Relaxed point defects in YZr2N3 (I4/mmm)

Each is one defect in a periodic cell, named by the atoms that it adds and removes. Nearby atoms may have rearranged, and its site needn't be the most stable one. Unless it was free, the lattice is the bulk crystal's, which may come from another functional.

V in place of one Y atom (N27VY8Zr18, net moment 1.4 μB), relaxed in PBEsol:
54
Lattice="-4.9322 -4.9322 -6.9408 -4.9322 4.9322 -6.9408 4.9322 4.9322 -6.9408" pbc="T T T"
Zr -6.544 3.318 -18.509
Zr -3.311 3.318 -18.509
N -4.927 4.935 -18.543
Zr -3.311 6.551 -18.509
N -6.578 3.285 -16.258
N -3.277 3.285 -16.258
N -3.277 6.585 -16.258
Zr -4.928 4.935 -16.205
Y -6.598 0.003 -13.88
Y -3.257 0.003 -13.88
N -8.294 1.569 -13.88
N -4.928 1.643 -13.879
N -1.561 1.569 -13.88
Y -6.587 3.275 -13.88
Y -3.268 3.275 -13.88
N -4.928 4.935 -13.879
N -1.636 4.935 -13.879
Y -3.268 6.594 -13.88
N -1.561 8.301 -13.88
Zr -1.612 1.619 -11.568
Zr -4.928 4.935 -11.553
Zr -4.928 -1.65 -11.55
N -6.579 0.003 -11.512
N -3.276 0.003 -11.512
Zr -4.928 1.655 -11.55
N -6.578 3.284 -11.502
N -3.277 3.284 -11.502
N 0.005 3.283 -11.512
Zr -1.648 4.935 -11.55
N -3.277 6.585 -11.502
N 0.005 6.587 -11.512
N -4.928 -1.649 -9.307
Zr -6.58 0.003 -9.269
Zr -3.275 0.003 -9.269
N -4.928 1.655 -9.307
N -1.646 1.653 -9.317
Zr 0.005 3.282 -9.269
N -1.647 4.935 -9.307
N 1.657 4.935 -9.307
Zr 0.005 6.588 -9.269
Zr -6.544 3.318 -9.25
Zr -3.311 3.318 -9.25
N -4.928 4.935 -9.217
Zr -3.311 6.551 -9.25
Y -4.928 -1.667 -6.939
N -3.287 0.003 -6.939
Y -4.928 1.673 -6.939
Y -1.655 1.662 -6.939
N 0.005 3.294 -6.938
N -3.362 3.369 -6.939
V -4.928 4.935 -6.945
Zr -3.275 0.003 -4.609
N -1.646 1.653 -4.561
Zr -1.612 1.619 -2.309

V in place of one Zr atom (N27VY9Zr17, net moment 1.1 μB), relaxed in PBEsol:
54
Lattice="-4.9322 -4.9322 -6.9408 -4.9322 4.9322 -6.9408 4.9322 4.9322 -6.9408" pbc="T T T"
Zr -3.307 3.307 -18.475
N -3.304 3.304 -16.264
Zr -4.932 1.675 -16.212
Zr -1.675 4.932 -16.212
Y 0 0 -13.873
N -4.932 1.648 -13.89
N -1.649 1.649 -13.87
Y -3.301 3.301 -13.902
N -1.648 4.932 -13.89
Zr -4.932 -1.653 -11.545
Zr -1.625 -1.625 -11.534
N -6.58 0 -11.503
N -3.284 0 -11.503
N 0 0 -11.471
Zr -1.625 1.625 -11.534
Zr 1.625 1.625 -11.534
Zr -4.932 1.653 -11.545
N -3.285 3.285 -11.514
N 0 3.284 -11.503
Zr -1.653 4.932 -11.545
Zr 1.653 4.932 -11.545
N 0 6.58 -11.503
N -4.932 -1.626 -9.312
N -1.628 -1.628 -9.323
Zr -3.258 0 -9.271
V 0 0 -9.329
N -4.932 1.626 -9.312
N -1.628 1.628 -9.323
N 1.628 1.628 -9.323
Zr -3.307 3.307 -9.27
Zr 0 3.258 -9.271
N -1.626 4.932 -9.312
N 1.626 4.932 -9.312
Y -1.631 -1.631 -6.961
Y -1.631 1.631 -6.961
Y 1.631 1.631 -6.961
N -3.284 -3.284 -6.929
Y -4.932 -1.647 -6.945
N -3.285 0 -6.95
N 0 0 -6.907
Y -4.932 1.647 -6.945
N -3.284 3.284 -6.929
N 0 3.285 -6.95
N 3.284 3.284 -6.929
Y -1.647 4.932 -6.945
Y 1.647 4.932 -6.945
N -1.647 -1.647 -4.573
Zr 0 0 -4.617
N -1.647 1.647 -4.573
N 1.647 1.647 -4.573
N 0 0 -2.369
Zr -1.625 -1.625 -2.329
Zr -1.625 1.625 -2.329
Zr 1.625 1.625 -2.329

V in place of one N atom (N26VY9Zr18), relaxed in PBEsol:
54
Lattice="-4.9322 -4.9322 -6.9408 -4.9322 4.9322 -6.9408 4.9322 4.9322 -6.9408" pbc="T T T"
V -4.487 4.934 -18.895
Zr -6.563 3.288 -18.495
Zr -8.202 1.654 -16.199
Zr -1.664 1.666 -16.19
N -3.268 3.245 -16.186
Zr -4.915 4.935 -16.242
Y -3.31 0.003 -13.863
N -4.951 1.635 -13.861
N -1.698 1.68 -13.943
Y -3.303 3.296 -13.866
Y -0.002 3.277 -13.859
N -1.644 4.935 -13.868
Y -0.002 6.593 -13.859
Y -6.642 0.003 -13.817
Zr -1.63 1.649 -11.554
Zr -4.933 -1.639 -11.544
N -6.522 0.003 -11.455
N -3.299 0.003 -11.492
Zr -4.933 1.645 -11.544
N -6.517 3.344 -11.505
N -3.283 3.29 -11.492
N -0.012 3.367 -11.471
Zr -1.638 4.935 -11.531
Zr 1.647 4.935 -11.549
N -0.012 6.503 -11.471
N -3.283 6.58 -11.492
Zr 1.716 1.856 -11.437
Zr 1.716 8.014 -11.437
N -1.656 -1.651 -9.31
N -4.93 -1.638 -9.3
Zr -6.575 0.003 -9.254
Zr -3.286 0.003 -9.258
N -4.93 1.643 -9.3
N -1.656 1.656 -9.31
Zr -3.27 3.284 -9.258
N -1.66 4.935 -9.28
N 1.635 4.935 -9.293
N 1.664 1.693 -9.245
Zr -0.023 3.312 -9.229
Zr 3.268 3.272 -9.249
Zr -0.023 6.557 -9.229
N -3.313 -3.292 -6.96
N -3.313 3.298 -6.959
N 3.234 3.258 -7.002
Y -1.654 -1.643 -6.941
N -3.3 0.003 -6.938
N -0.008 0.003 -6.933
Y -1.654 1.649 -6.941
Y 1.629 1.642 -6.926
N -0.019 3.302 -6.92
Zr -0.008 0.003 -4.62
N -1.585 1.593 -4.564
N -0.004 0.003 -2.456
Y -0.119 0.003 -0.263
